Relaxed crystal structures

YCo4Ge6 (I-42m), relaxed in r2SCAN:
{"group": "I-42m", "cell": {"a": 6.238, "c": 8.497}, "sites": [["Y", "2a", 0, 0, 0], ["Co", "8i", 0.1747, 0.1747, 0.4142], ["Ge", "4c", 0, 0.5, 0], ["Ge", "8i", 0.1777, 0.1777, 0.6959]]}

Dy3Co2Ge4 (C2/m), relaxed in r2SCAN:
{"group": "C2/m", "cell": {"a": 10.585, "b": 4.15, "c": 8.023, "beta": 107.91}, "sites": [["Dy", "2a", 0, 0, 0], ["Dy", "4i", 0.3746, 0, 0.3088], ["Co", "4i", 0.3109, 0, 0.6335], ["Ge", "4i", 0.0968, 0, 0.4], ["Ge", "4i", 0.2902, 0, 0.9211]]}

Zr4Co7Ge6 (Im-3m), relaxed in r2SCAN:
{"group": "Im-3m", "cell": {"a": 7.852}, "sites": [["Zr", "8c", 0.25, 0.25, 0.25], ["Co", "2a", 0, 0, 0], ["Co", "12d", 0.25, 0, 0.5], ["Ge", "12e", 0.3171, 0, 0]]}

Zr4Co4Ge7 (I4/mmm), relaxed in PBEsol:
{"group": "I4/mmm", "cell": {"a": 13.103, "c": 5.171}, "sites": [["Zr", "8h", 0.3611, 0.3611, 0], ["Zr", "8i", 0.1958, 0, 0], ["Co", "16k", 0.1483, 0.6483, 0.25], ["Ge", "4e", 0, 0, 0.2509], ["Ge", "8h", 0.2081, 0.2081, 0], ["Ge", "8i", 0.4059, 0, 0], ["Ge", "8j", 0.2063, 0.5, 0]]}
